Relaxed structures: Fm-3m HfB12(111) on Pm-3m LaB6(111)

4 cells of HfB12(111) on 3 of LaB6(111), with [1-10] along [1-21]; the film is strained by −2.4% and −2.4% in the plane and +0.5% along its normal. The learned potential PET-MAD placed the film on the substrate, for up to three pairs of terminations. DFT then relaxed up to 6 Å on each side of the interface, with the rest of the substrate held and the rest of the film rigid, and the same atoms of each slab alone.

The interface (234 B, 12 Hf and 15 La atoms), relaxed in r2SCAN+rVV10:
261
Lattice="0 10.16 0 -8.7988 -5.08 0 0 0 38.4" pbc="T T F"
B -5.863 -0.931 7.446
B -6.671 0.463 7.449
B -5.057 0.465 7.444
B -0.805 0.463 7.449
B -8.796 4.149 7.446
B -2.93 4.149 7.446
B -7.99 5.545 7.444
B -3.738 5.543 7.449
B -2.124 5.545 7.444
La -2.94 -1.696 7.854
La -5.873 3.384 7.854
La -0.007 3.385 7.854
B -6.727 -3.883 8.175
B -5.865 -2.394 8.171
B -7.935 1.196 8.176
B -3.794 1.197 8.175
B -2.069 1.196 8.176
B -8.798 2.686 8.171
B -2.932 2.686 8.171
B -5.002 6.276 8.176
B -0.861 6.277 8.175
B -6.735 -2.884 9.655
B -4.998 -2.885 9.656
B -2.933 0.692 9.658
B -7.931 2.195 9.656
B -3.802 2.196 9.655
B -2.065 2.195 9.656
B -5.866 5.772 9.658
B 0 5.772 9.658
B -0.869 7.276 9.655
La -5.863 -0.006 10.212
La -8.796 5.074 10.212
La -2.93 5.074 10.212
B -7.92 -2.2 10.631
B -3.814 -2.2 10.632
B -2.935 -0.676 10.633
B -6.747 2.88 10.632
B -4.987 2.88 10.631
B -0.881 2.88 10.632
B -5.868 4.404 10.633
B -0.002 4.404 10.633
B -2.054 7.96 10.631
B -7.918 -1.185 12.076
B -3.813 -1.185 12.076
B -2.052 -1.185 12.076
B -5.866 2.37 12.076
B 0 2.37 12.076
B -6.746 3.895 12.076
B -4.985 3.895 12.076
B -0.88 3.895 12.076
B -2.933 7.45 12.076
La -5.866 -3.387 12.555
La -2.933 1.693 12.555
La 0 6.773 12.555
B -8.793 -4.063 13.046
B -6.748 -0.506 13.046
B -4.983 -0.507 13.045
B -5.866 1.021 13.049
B -7.914 4.571 13.048
B -3.816 4.568 13.047
B -2.055 4.568 13.044
B -2.935 6.098 13.045
B -0.881 9.648 13.047
B -5.866 -1.029 14.474
B -6.749 0.512 14.486
B -4.974 0.515 14.482
B -0.889 0.515 14.474
B -8.793 4.051 14.482
B -2.932 4.059 14.487
B -7.914 5.587 14.489
B -3.825 5.593 14.481
B -2.041 5.592 14.473
La -8.795 -1.693 14.947
La -5.864 3.389 14.991
La -2.934 8.464 14.999
B -6.764 -3.903 15.523
B -5.883 -2.371 15.486
B -7.908 1.172 15.515
B -3.81 1.195 15.498
B -2.043 1.201 15.485
B -8.786 2.705 15.499
B -2.924 2.727 15.52
B -0.868 6.247 15.485
B -4.998 6.261 15.492
B -4.981 -2.851 16.927
B -2.909 0.662 16.929
B -0.908 7.277 16.922
B -6.748 -2.845 16.984
B -7.917 2.204 16.985
B -3.814 2.198 16.982
B -2.02 2.185 16.987
B -0.025 5.743 16.989
B -5.853 5.755 16.987
La -5.867 -0.017 17.148
La -2.924 5.093 17.141
La -0.022 -0.001 17.157
B -3.842 -2.192 18.043
B -2.055 7.935 18.031
B -2.915 -0.646 18.052
B -7.836 -2.17 18.237
B -4.92 2.797 18.227
B -0.888 2.8 18.234
B -6.835 2.862 18.224
B -5.814 4.487 18.222
B -0.059 4.463 18.238
B -4.32 -0.816 19.315
B -2.995 6.819 19.301
B -8.711 -3.378 19.41
B -7.373 -0.775 19.416
B -5.873 1.715 19.435
B -4.42 4.205 19.427
B -1.504 4.165 19.409
B -1.469 9.245 19.355
B -7.298 4.215 19.467
B -4.468 -2.522 19.596
B -5.822 0.001 19.626
B -2.873 0.06 19.616
B -2.956 5.112 19.626
B -1.436 7.552 19.566
B -0.003 10.138 19.636
B -7.348 2.484 19.816
B -4.335 2.541 19.815
B -5.897 5.119 19.814
B -7.303 -2.453 19.932
B -1.402 2.487 19.927
B -0.089 5.059 19.938
B -5.849 -3.274 19.99
B -2.835 1.645 19.965
B -0.11 6.731 19.997
B -8.624 -2.684 21.044
B -8.03 -1.047 21.047
B -3.912 -0.036 21.013
B -0.944 3.733 21.041
B -3.913 6.77 21.004
B -0.989 8.374 21.025
B -5.424 0.877 21.08
B -8.314 4.265 21.103
B -3.931 5.002 21.072
B -3.963 1.739 21.267
B -8.219 2.548 21.265
B -5.411 5.843 21.263
Hf -5.896 3.407 21.769
Hf -1.528 0.693 21.882
Hf -5.749 -1.743 21.954
Hf -1.458 6.037 21.98
B -3.426 7.54 22.45
B -7.986 -3.428 22.484
B -3.462 -0.853 22.453
B -7.723 -0.13 22.483
B -6.301 0.858 22.515
B -1.903 3.538 22.481
B -3.482 4.239 22.507
B -7.842 5.008 22.512
B -1.918 8.449 22.457
B -7.831 1.633 22.571
B -3.356 2.52 22.564
B -6.393 5.941 22.571
B -7.328 -2.525 23.965
B -7.328 -0.892 23.965
B -4.422 -0.846 23.965
B -5.835 -0.029 23.966
B -2.928 0.015 23.965
B -2.928 1.648 23.965
B -5.835 1.695 23.963
B -0.022 1.694 23.965
B -4.422 2.51 23.964
B -1.435 2.511 23.966
B -7.328 2.555 23.965
B -7.328 4.188 23.965
B -4.422 4.234 23.965
B -1.436 4.235 23.963
B -5.835 5.051 23.966
B -2.928 5.095 23.965
B -0.022 5.05 23.964
B -2.928 6.728 23.965
B -5.835 6.775 23.963
B -0.022 6.774 23.965
B -4.422 7.59 23.964
B -1.435 7.591 23.966
B -1.436 9.315 23.963
B -0.022 10.13 23.964
B -8.331 -4.247 25.413
B -6.825 -3.382 25.413
B -3.932 -1.708 25.413
B -2.426 -0.842 25.413
B -6.827 -0.038 25.413
B -8.331 0.833 25.413
B -6.825 1.698 25.413
B -2.428 2.502 25.413
B -3.932 3.373 25.413
B -2.426 4.238 25.413
B -6.827 5.042 25.413
B -2.428 7.582 25.413
Hf -8.796 -1.708 26.103
Hf -4.396 0.832 26.103
Hf -8.796 3.372 26.103
Hf -4.396 5.912 26.103
B -6.362 -2.579 26.787
B -4.857 -1.708 26.787
B -6.363 -0.84 26.787
B -1.963 -0.039 26.787
B -0.458 0.832 26.787
B -1.963 1.7 26.787
B -6.362 2.501 26.787
B -4.857 3.372 26.787
B -6.363 4.24 26.787
B -1.963 5.041 26.787
B -0.458 5.912 26.787
B -1.963 6.78 26.787
B -8.768 -3.389 28.24
B -7.349 -2.57 28.24
B -7.351 -0.848 28.238
B -4.369 -0.849 28.24
B -8.769 -0.028 28.238
B -5.861 0.012 28.239
B -2.95 -0.03 28.24
B -8.768 1.691 28.24
B -5.861 1.651 28.239
B -2.951 1.692 28.238
B -7.349 2.51 28.24
B -4.37 2.512 28.238
B -1.461 2.552 28.239
B -7.351 4.232 28.238
B -4.369 4.231 28.24
B -1.461 4.191 28.239
B -8.769 5.052 28.238
B -5.861 5.092 28.239
B -2.95 5.05 28.24
B -5.861 6.731 28.239
B -2.951 6.772 28.238
B -4.37 7.592 28.238
B -1.461 7.632 28.239
B -1.461 9.271 28.239
B -5.365 -2.562 29.703
B -6.849 -1.707 29.703
B -5.366 -0.851 29.703
B -0.965 -0.022 29.703
B -2.449 0.833 29.703
B -0.966 1.689 29.703
B -5.365 2.518 29.703
B -6.849 3.373 29.703
B -5.366 4.229 29.703
B -0.965 5.058 29.703
B -2.449 5.913 29.703
B -0.966 6.769 29.703
Hf -7.326 0.836 30.104
Hf -2.926 3.376 30.104
Hf -7.326 5.916 30.104
Hf -2.926 8.456 30.104
B -7.872 -1.711 30.997
B -4.857 0.032 31
B -3.473 0.829 30.997
B -4.855 1.629 30.994
B -0.457 2.572 31
B -7.872 3.369 30.997
B -0.456 4.169 30.994
B -4.857 5.112 31
B -3.473 5.909 30.997
B -4.855 6.709 30.994
B -0.457 7.652 31
B -0.456 9.249 30.994

The strained slab of Fm-3m HfB12(111) alone (144 B and 12 Hf atoms), relaxed in r2SCAN+rVV10:
156
Lattice="0 10.16 0 -8.7988 -5.08 0 0 0 25.6" pbc="T T F"
B -3.042 1.775 6.942
B -3.043 6.858 6.947
B -7.444 -2.642 6.956
B -6.007 1.53 6.996
B -7.442 2.445 6.955
B -1.62 2.699 6.995
B -6.007 6.61 7
B -1.62 7.78 6.993
B -4.508 -0.972 7.31
B -1.554 -0.693 7.325
B -0.125 0.126 7.323
B -4.502 4.107 7.305
B -1.557 4.385 7.331
B -0.128 5.207 7.322
B -4.629 -2.633 7.394
B -5.942 -0.146 7.355
B -0.24 1.796 7.417
B -4.628 2.447 7.382
B -5.933 4.937 7.375
B -0.238 6.877 7.414
B -7.387 -1.007 7.457
B -2.992 0.149 7.457
B -7.381 4.075 7.46
B -2.993 5.231 7.464
B -8.083 -2.388 8.598
B -5.359 1.109 8.605
B -3.68 1.541 8.584
B -8.084 2.69 8.598
B -0.96 3.138 8.59
B -5.359 6.202 8.61
B -3.678 6.618 8.587
B -0.958 8.221 8.589
B -8.454 -0.742 8.745
B -4.08 -0.097 8.731
B -8.45 4.338 8.748
B -4.094 4.983 8.729
Hf -5.889 -1.599 9.526
Hf -1.481 0.782 9.517
Hf -5.891 3.474 9.528
Hf -1.476 5.866 9.52
B -6.289 0.928 10.044
B -3.388 2.433 10.042
B -1.898 3.324 10.037
B -6.289 6.011 10.045
B -3.386 7.513 10.044
B -1.895 8.403 10.037
B -7.778 -3.268 10.057
B -3.445 -0.902 10.08
B -7.828 0.063 10.081
B -7.777 1.811 10.057
B -3.45 4.178 10.078
B -7.828 5.144 10.082
B -5.818 -3.356 11.524
B -7.31 -2.495 11.525
B -4.404 -2.54 11.524
B -7.31 -0.862 11.525
B -4.404 -0.816 11.525
B -1.418 -0.816 11.524
B -5.817 0.001 11.526
B -2.911 0.045 11.525
B -0.005 0 11.524
B -5.818 1.724 11.524
B -2.911 1.678 11.525
B -0.005 1.724 11.525
B -4.404 2.54 11.524
B -1.418 2.541 11.526
B -7.31 2.585 11.525
B -7.31 4.218 11.525
B -4.404 4.264 11.525
B -1.418 4.264 11.524
B -5.817 5.081 11.526
B -2.911 5.125 11.525
B -0.005 5.08 11.524
B -2.911 6.758 11.525
B -0.005 6.804 11.525
B -1.418 7.621 11.526
B -8.314 -4.218 12.973
B -6.808 -3.352 12.973
B -3.914 -1.678 12.973
B -2.409 -0.812 12.973
B -6.81 -0.008 12.973
B -8.314 0.862 12.973
B -6.808 1.728 12.973
B -2.41 2.532 12.973
B -3.914 3.402 12.973
B -2.409 4.268 12.973
B -6.81 5.072 12.973
B -2.41 7.612 12.973
Hf -8.778 -1.678 13.663
Hf -4.379 0.862 13.663
Hf -8.778 3.402 13.663
Hf -4.379 5.942 13.663
B -6.345 -2.549 14.348
B -4.84 -1.679 14.348
B -6.345 -0.81 14.347
B -1.945 -0.009 14.348
B -0.441 0.861 14.348
B -1.946 1.73 14.347
B -6.345 2.531 14.348
B -4.84 3.401 14.348
B -6.345 4.27 14.347
B -1.945 5.071 14.348
B -0.441 5.941 14.348
B -1.946 6.81 14.347
B -8.751 -3.36 15.8
B -7.332 -2.54 15.8
B -7.333 -0.818 15.798
B -4.351 -0.819 15.8
B -8.752 0.002 15.799
B -5.843 0.041 15.799
B -2.932 0 15.8
B -8.751 1.72 15.8
B -5.843 1.681 15.799
B -2.934 1.722 15.798
B -7.332 2.54 15.8
B -4.353 2.541 15.799
B -1.444 2.582 15.799
B -1.444 4.221 15.799
B -7.333 4.262 15.798
B -4.351 4.261 15.8
B -8.752 5.082 15.799
B -5.843 5.121 15.799
B -2.932 5.08 15.8
B -5.843 6.761 15.799
B -2.934 6.802 15.798
B -4.353 7.622 15.799
B -1.444 7.662 15.799
B -1.444 9.301 15.799
B -5.347 -2.532 17.263
B -6.831 -1.677 17.264
B -5.348 -0.821 17.263
B -0.948 0.008 17.263
B -2.432 0.863 17.264
B -0.949 1.719 17.263
B -5.347 2.548 17.263
B -6.831 3.403 17.264
B -5.348 4.259 17.263
B -0.948 5.088 17.263
B -2.432 5.943 17.264
B -0.949 6.799 17.263
Hf -7.308 -4.214 17.665
Hf -2.909 -1.674 17.665
Hf -7.308 0.866 17.665
Hf -2.909 3.406 17.665
B -7.855 -1.681 18.558
B -4.84 0.061 18.56
B -3.455 0.859 18.558
B -4.838 1.659 18.554
B -0.44 2.601 18.56
B -7.855 3.399 18.558
B -0.438 4.199 18.554
B -4.84 5.141 18.56
B -3.455 5.939 18.558
B -4.838 6.739 18.554
B -0.44 7.681 18.56
B -0.438 9.279 18.554

The interface (234 B, 12 Hf and 15 La atoms), relaxed in r2SCAN+rVV10:
261
Lattice="0 10.16 0 -8.7988 -5.08 0 0 0 38.4" pbc="T T F"
B -5.057 0.465 7.349
B -7.99 5.545 7.349
B -2.124 5.545 7.349
B -5.863 -0.931 7.351
B -6.671 0.463 7.354
B -0.805 0.463 7.354
B -8.796 4.149 7.351
B -2.93 4.149 7.351
B -3.738 5.543 7.354
La -2.94 -1.696 7.76
La -5.873 3.384 7.76
La -0.007 3.385 7.76
B -6.727 -3.883 8.081
B -5.865 -2.394 8.077
B -7.935 1.196 8.082
B -3.794 1.197 8.081
B -2.069 1.196 8.082
B -8.798 2.686 8.077
B -2.932 2.686 8.077
B -5.002 6.276 8.082
B -0.861 6.277 8.081
B -6.735 -2.884 9.56
B -4.998 -2.885 9.562
B -2.933 0.692 9.563
B -7.931 2.195 9.562
B -3.802 2.196 9.56
B -2.065 2.195 9.562
B -5.866 5.772 9.563
B 0 5.772 9.563
B -0.869 7.276 9.56
La -5.863 -0.006 10.117
La -8.796 5.074 10.117
La -2.93 5.074 10.117
B -7.92 -2.2 10.537
B -3.814 -2.2 10.537
B -2.935 -0.676 10.538
B -6.747 2.88 10.537
B -4.987 2.88 10.537
B -0.881 2.88 10.537
B -5.868 4.404 10.538
B -0.002 4.404 10.538
B -2.054 7.96 10.537
B -7.918 -1.185 11.982
B -3.813 -1.185 11.982
B -2.052 -1.185 11.982
B -5.866 2.37 11.982
B 0 2.37 11.982
B -6.746 3.895 11.982
B -4.985 3.895 11.982
B -0.88 3.895 11.982
B -2.933 7.45 11.982
La -5.866 -3.387 12.46
La -2.933 1.693 12.46
La 0 6.773 12.46
B -4.99 -0.515 12.946
B -5.869 1.006 12.936
B -7.924 4.579 12.949
B -3.804 4.57 12.947
B -6.748 -0.519 12.952
B -0.887 -0.501 12.951
B -0.009 1.022 12.955
B -2.042 4.58 12.954
B -2.924 6.099 12.954
B -7.927 -4.567 14.388
B -5.859 -1.023 14.396
B -6.757 0.503 14.374
B -4.978 0.513 14.363
B -0.886 0.509 14.397
B -2.916 4.063 14.38
B -3.818 5.581 14.377
B -2.057 5.593 14.405
B -0.009 9.145 14.379
La -2.935 8.459 14.919
La -5.896 3.38 14.959
La -8.787 -1.682 15.112
B -7.937 1.193 15.331
B -3.801 1.2 15.323
B -4.999 6.247 15.337
B -0.005 7.795 15.345
B -6.758 -3.893 15.364
B -5.852 -2.378 15.395
B -2.047 1.178 15.396
B -2.913 2.711 15.351
B -0.897 6.262 15.42
B -3.858 2.226 16.747
B -3.019 0.702 16.821
B -7.874 2.232 16.755
B -5.86 5.681 16.764
B -4.965 7.171 16.831
B -0.824 7.359 16.844
B -6.744 -2.912 16.865
B -8.753 0.71 16.861
B -2.081 2.235 16.865
La -5.858 0.05 17.078
La -8.768 -5.051 17.192
La -2.932 5.029 17.166
B -3.122 -0.67 17.834
B -4.97 2.859 17.845
B -3.768 7.819 17.845
B -6.724 2.742 17.866
B -5.936 4.368 17.855
B -1.993 8.085 17.884
B -7.945 -2.341 18.009
B -8.602 -0.55 18.038
B -0.943 2.935 17.986
B -6.665 5.107 19.213
B -4 -1.43 19.316
B -7.088 1.738 19.314
B -4.076 3.212 19.267
B -7.213 -3.305 19.4
B -2.35 -0.947 19.352
B -7.13 0 19.433
B -8.579 0.756 19.449
B -2.25 2.713 19.369
B -2.755 7.541 19.369
B -2.934 4.239 19.753
B -8.09 5.394 19.856
Hf -4.574 0.949 20.325
Hf -0.122 3.499 20.291
Hf -0.136 8.3 20.326
Hf -4.557 5.902 20.351
B -6.504 -2.554 20.741
B -5.012 -1.593 20.715
B -2.034 -0.042 20.734
B -1.983 1.721 20.725
B -6.538 2.508 20.748
B -6.575 -0.818 20.788
B -4.97 3.375 20.774
B -6.538 4.293 20.778
B -0.698 5.897 20.831
B -2.198 6.794 20.792
B -0.501 0.781 20.855
B -2.194 5.067 20.912
B -6.022 -3.395 22.241
B -7.488 -2.507 22.245
B -4.54 -2.537 22.191
B -1.575 -0.86 22.224
B -4.5 -0.821 22.245
B -5.994 0.048 22.213
B -3.078 -0.007 22.193
B -5.988 1.683 22.22
B -3.069 1.706 22.191
B -4.487 2.525 22.238
B -1.619 7.655 22.232
B -7.499 -0.792 22.303
B -0.089 -0.003 22.347
B -0.098 1.736 22.271
B -7.492 2.512 22.258
B -1.594 2.574 22.278
B -7.493 4.238 22.286
B -4.543 4.246 22.288
B -1.615 4.212 22.319
B -6.02 5.129 22.261
B -0.131 5.082 22.313
B -3.127 6.793 22.265
B -0.123 6.788 22.276
B -3.13 5.059 22.357
B -5.504 -2.539 23.691
B -7.005 -1.668 23.717
B -5.503 -0.791 23.695
B -1.134 -0.021 23.721
B -2.618 0.871 23.681
B -1.086 1.718 23.718
B -5.482 2.536 23.693
B -7.005 3.371 23.718
B -5.538 4.282 23.722
B -1.126 5.087 23.74
B -2.623 5.976 23.734
B -1.113 6.828 23.716
Hf -7.482 -4.216 24.406
Hf -3.083 -1.676 24.406
Hf -7.482 0.864 24.406
Hf -3.083 3.404 24.406
B -7.944 -1.677 25.095
B -5.049 -0.007 25.095
B -3.545 0.863 25.095
B -5.05 1.731 25.095
B -0.649 2.533 25.095
B -7.944 3.403 25.095
B -0.65 4.271 25.095
B -5.049 5.073 25.095
B -3.545 5.942 25.095
B -5.05 6.811 25.095
B -0.649 7.613 25.095
B -0.65 9.351 25.095
B -6.041 -3.354 26.543
B -7.454 -2.538 26.545
B -4.547 -2.493 26.543
B -4.547 -0.861 26.543
B -7.454 -0.814 26.542
B -1.642 -0.814 26.543
B -6.041 0.002 26.543
B -3.055 0.002 26.545
B -0.148 0.047 26.543
B -6.041 1.726 26.543
B -3.055 1.726 26.542
B -0.148 1.679 26.543
B -7.454 2.542 26.545
B -1.642 2.542 26.543
B -4.547 2.587 26.543
B -4.547 4.219 26.543
B -7.454 4.266 26.542
B -1.642 4.266 26.543
B -6.041 5.082 26.543
B -3.055 5.082 26.545
B -0.148 5.127 26.543
B -3.055 6.806 26.542
B -0.148 6.759 26.543
B -1.642 7.622 26.543
B -8.443 -2.542 28.015
B -8.438 -0.814 28.011
B -4.043 -0.002 28.015
B -5.552 0.865 27.971
B -4.039 1.726 28.011
B -8.443 2.538 28.015
B -1.153 3.405 27.971
B -8.438 4.266 28.011
B -4.043 5.078 28.015
B -5.552 5.945 27.971
B -4.039 6.806 28.011
B -1.153 8.485 27.971
Hf -5.996 -1.677 28.539
Hf -1.597 0.863 28.539
Hf -5.996 3.403 28.539
Hf -1.597 5.943 28.539
B -6.538 0.868 29.299
B -2.138 3.408 29.299
B -6.538 5.948 29.299
B -2.138 8.488 29.299
B -7.982 -3.298 29.458
B -3.582 -0.758 29.458
B -7.974 -0.057 29.453
B -7.982 1.782 29.458
B -3.575 2.482 29.453
B -3.582 4.322 29.458
B -7.974 5.022 29.453
B -3.575 7.562 29.453
B -6.468 -3.242 30.697
B -2.069 -0.701 30.697
B -6.471 -0.071 30.726
B -6.468 1.839 30.697
B -2.072 2.469 30.726
B -2.069 4.378 30.697
B -6.471 5.008 30.726
B -2.072 7.548 30.726
B -4.942 -2.488 30.77
B -4.95 -0.809 30.805
B -0.542 0.052 30.77
B -0.55 1.731 30.805
B -4.942 2.592 30.77
B -4.95 4.271 30.805
B -0.542 5.132 30.77
B -0.55 6.811 30.805
B -7.93 -2.51 31.113
B -7.942 -0.801 31.124
B -3.531 0.03 31.113
B -3.542 1.739 31.124
B -7.93 2.57 31.113
B -7.942 4.279 31.124
B -3.531 5.11 31.113
B -3.542 6.818 31.124

The strained slab of Fm-3m HfB12(111) alone (144 B and 12 Hf atoms), relaxed in r2SCAN+rVV10:
156
Lattice="0 10.16 0 -8.7988 -5.08 0 0 0 25.6" pbc="T T F"
B -8.463 -4.239 6.995
B -7.076 -3.438 7.002
B -4.064 -1.699 6.995
B -2.677 -0.898 7.002
B -7.079 0.043 6.992
B -8.463 0.841 6.995
B -7.076 1.642 7.002
B -2.679 2.583 6.992
B -4.064 3.381 6.995
B -2.677 4.182 7.002
B -7.079 5.123 6.992
B -2.679 7.663 6.992
Hf -4.608 0.86 7.789
Hf -0.209 3.4 7.789
Hf -4.608 5.94 7.789
Hf -0.209 8.48 7.789
B -6.566 -2.549 8.288
B -5.085 -1.691 8.288
B -6.565 -0.839 8.29
B -2.167 -0.009 8.288
B -0.686 0.849 8.288
B -2.166 1.701 8.29
B -6.566 2.531 8.288
B -5.085 3.389 8.288
B -6.565 4.241 8.29
B -2.167 5.071 8.288
B -0.686 5.929 8.288
B -2.166 6.781 8.29
B -6.069 -3.411 9.744
B -4.58 -2.555 9.739
B -7.562 -2.548 9.744
B -1.67 -0.871 9.744
B -7.567 -0.83 9.742
B -4.582 -0.83 9.749
B -6.072 0.031 9.749
B -3.163 -0.008 9.744
B -0.18 -0.015 9.739
B -6.069 1.669 9.744
B -3.167 1.71 9.742
B -0.183 1.71 9.749
B -7.562 2.532 9.744
B -4.58 2.525 9.739
B -1.673 2.571 9.749
B -1.67 4.208 9.744
B -7.567 4.25 9.742
B -4.582 4.25 9.749
B -6.072 5.111 9.749
B -3.163 5.072 9.744
B -0.18 5.065 9.739
B -3.167 6.79 9.742
B -0.183 6.79 9.749
B -1.673 7.651 9.749
B -5.562 -2.552 11.195
B -7.074 -1.68 11.196
B -5.564 -0.809 11.203
B -1.162 -0.012 11.195
B -2.674 0.86 11.196
B -1.165 1.731 11.203
B -5.562 2.528 11.195
B -7.074 3.4 11.196
B -5.564 4.271 11.203
B -1.162 5.068 11.195
B -2.674 5.94 11.196
B -1.165 6.811 11.203
Hf -7.535 -4.221 11.892
Hf -3.136 -1.681 11.892
Hf -7.535 0.859 11.892
Hf -3.136 3.399 11.892
B -7.998 -1.683 12.58
B -5.102 -0.012 12.58
B -3.599 0.857 12.58
B -5.103 1.726 12.58
B -0.703 2.528 12.58
B -7.998 3.397 12.58
B -0.704 4.266 12.58
B -5.102 5.068 12.58
B -3.599 5.937 12.58
B -5.103 6.806 12.58
B -0.703 7.608 12.58
B -0.704 9.346 12.58
B -6.095 -3.359 14.028
B -7.508 -2.543 14.03
B -4.601 -2.498 14.029
B -4.601 -0.866 14.029
B -7.508 -0.819 14.027
B -1.695 -0.819 14.028
B -6.095 -0.003 14.028
B -3.108 -0.003 14.03
B -0.202 0.042 14.029
B -6.095 1.721 14.028
B -3.108 1.721 14.027
B -0.202 1.674 14.029
B -7.508 2.537 14.03
B -1.695 2.537 14.028
B -4.601 2.582 14.029
B -4.601 4.214 14.029
B -7.508 4.261 14.027
B -1.695 4.261 14.028
B -6.095 5.077 14.028
B -3.108 5.077 14.03
B -0.202 5.122 14.029
B -3.108 6.801 14.027
B -0.202 6.754 14.029
B -1.695 7.617 14.028
B -8.496 -2.547 15.5
B -8.492 -0.819 15.496
B -4.097 -0.007 15.5
B -5.606 0.86 15.456
B -4.093 1.721 15.496
B -8.496 2.533 15.5
B -1.206 3.4 15.456
B -8.492 4.261 15.496
B -4.097 5.073 15.5
B -5.606 5.94 15.456
B -4.093 6.801 15.496
B -1.206 8.48 15.456
Hf -6.05 -1.682 16.025
Hf -1.65 0.858 16.025
Hf -6.05 3.398 16.025
Hf -1.65 5.938 16.025
B -6.591 0.863 16.785
B -2.192 3.403 16.785
B -6.591 5.943 16.785
B -2.192 8.483 16.785
B -8.035 -3.304 16.944
B -3.636 -0.763 16.944
B -8.028 -0.063 16.939
B -8.035 1.777 16.944
B -3.628 2.477 16.939
B -3.636 4.316 16.944
B -8.028 5.017 16.939
B -3.628 7.557 16.939
B -6.522 -3.247 18.183
B -2.122 -0.707 18.183
B -6.525 -0.077 18.211
B -6.522 1.833 18.183
B -2.126 2.463 18.211
B -2.122 4.373 18.183
B -6.525 5.003 18.211
B -2.126 7.543 18.211
B -4.995 -2.493 18.255
B -5.003 -0.815 18.291
B -0.596 0.047 18.255
B -0.604 1.726 18.291
B -4.995 2.587 18.255
B -5.003 4.266 18.291
B -0.596 5.127 18.255
B -0.604 6.806 18.291
B -7.984 -2.515 18.599
B -7.995 -0.807 18.61
B -3.584 0.025 18.599
B -3.596 1.733 18.61
B -7.984 2.565 18.599
B -7.995 4.273 18.61
B -3.584 5.105 18.599
B -3.596 6.813 18.61
